Computed properties of W6NiGa (Pm-3)

W6NiGa was derived from Mo6PtGa (Pm-3; itself a constructed crystal) by replacing Pt by Ni, then replacing Mo by W.

r2SCAN: meta-GGA DFT (VASP), gave the structure
HSE06: hybrid DFT (VASP), at the r2SCAN geometry
PBEsol: plane-wave DFT (VASP), relaxed for itself

Computing times, on virtual CPUs of a shared Intel Xeon server
Method | k-points | One run
r2SCAN (VASP) | 8×8×8 | not given
PBEsol (VASP) | 8×8×8 | not given
r2SCAN+rVV10 (VASP) | 8×8×8 | not given
HSE06 (VASP) | 6×6×6 | not given
PBEsol+DMFT (w2dynamics) | 10×10×10 | 6.2 min on 8 CPUs
One run is the wall time to compute the 8-atom cell from scratch, at fixed geometry with those k-points, plus any analysis of its bands, orbitals and charges, which differs between methods. HSE06 (VASP) takes its exact exchange from every second k-point along each axis. DMFT's k-points and times are for primitive cells, which can have fewer atoms, and one run covers its bands and all the iterations of its loop.

The properties listed below are for a state with no moment on Ni. Optical values are for the mean permittivity over polarisations, from direct transitions, broadened by 0.1 eV or more, and lack excitons, local fields and phonons. They have a k-mesh of their own (12×12×12), which can leave them a few per cent off. Free electrons have Gaussian fillings of 0.2 eV here, and an assumed damping of 0.1 eV. In tests on known metals, the reflectance of orange or red light was typically 5 points off, but up to 30 in coloured ones such as copper and gold. In tests on known crystals, the index and extinction at 193 nm were typically 0.1 off, and at times 0.6. HSE06 tends to make a metal's bands too wide and its moments too large, so a GGA is often nearer to measurement. The density of states is a broadened average over interpolated bands, and can be 20% or more from the value at the Fermi level itself.

data_W6NiGa
_symmetry_space_group_name_H-M 'Pm-3'
_symmetry_Int_Tables_number 200
_cell_length_a 4.936
_cell_length_b 4.936
_cell_length_c 4.936
_cell_angle_alpha 90
_cell_angle_beta 90
_cell_angle_gamma 90
loop_
_atom_site_label
_atom_site_fract_x
_atom_site_fract_y
_atom_site_fract_z
Ga1 0.5 0.5 0.5
W1 0 0.5 0.2502
Ni1 0 0 0

Formation energy (eV/atom): r2SCAN gives 0.111, PBEsol gives 0.079
Volume per atom (Å³): r2SCAN gives 15.03, PBEsol gives 14.84
Reflectance at 589 nm (%): r2SCAN gives 58.7, PBEsol gives 59.5
Refractive index at 589 nm: r2SCAN gives 3.87, PBEsol gives 3.84
Extinction coefficient at 193 nm: r2SCAN gives 2.46, PBEsol gives 2.73
Density of states at E_F (states/eV per atom): r2SCAN gives 0.53, HSE06 gives 0.30, PBEsol gives 0.56

It has no band gap in r2SCAN, and the states at the Fermi level are mainly W d and Ni d. It has none in HSE06 either. In GPAW, PBEsol gives an extinction coefficient at 193 nm of 2.49 (while in VASP it gives 2.73). The machine-learned potential SevenNet-0 disagrees on the formation energy, giving −0.087 eV/atom. Dynamical mean-field theory (PBEsol+DMFT in w2dynamics; U = 8.5 eV and J = 0.93 eV on Ni d) describes the paramagnet at 600 K. Such results depend on U and J. The paramagnet is a Fermi liquid. It has a mass enhancement of 1.1 and no large unscreened d moment.

At 0 K, the machine-learned potential SevenNet-0 finds no imaginary vibration in a supercell of 64 atoms. In r2SCAN it is unstable against its elements.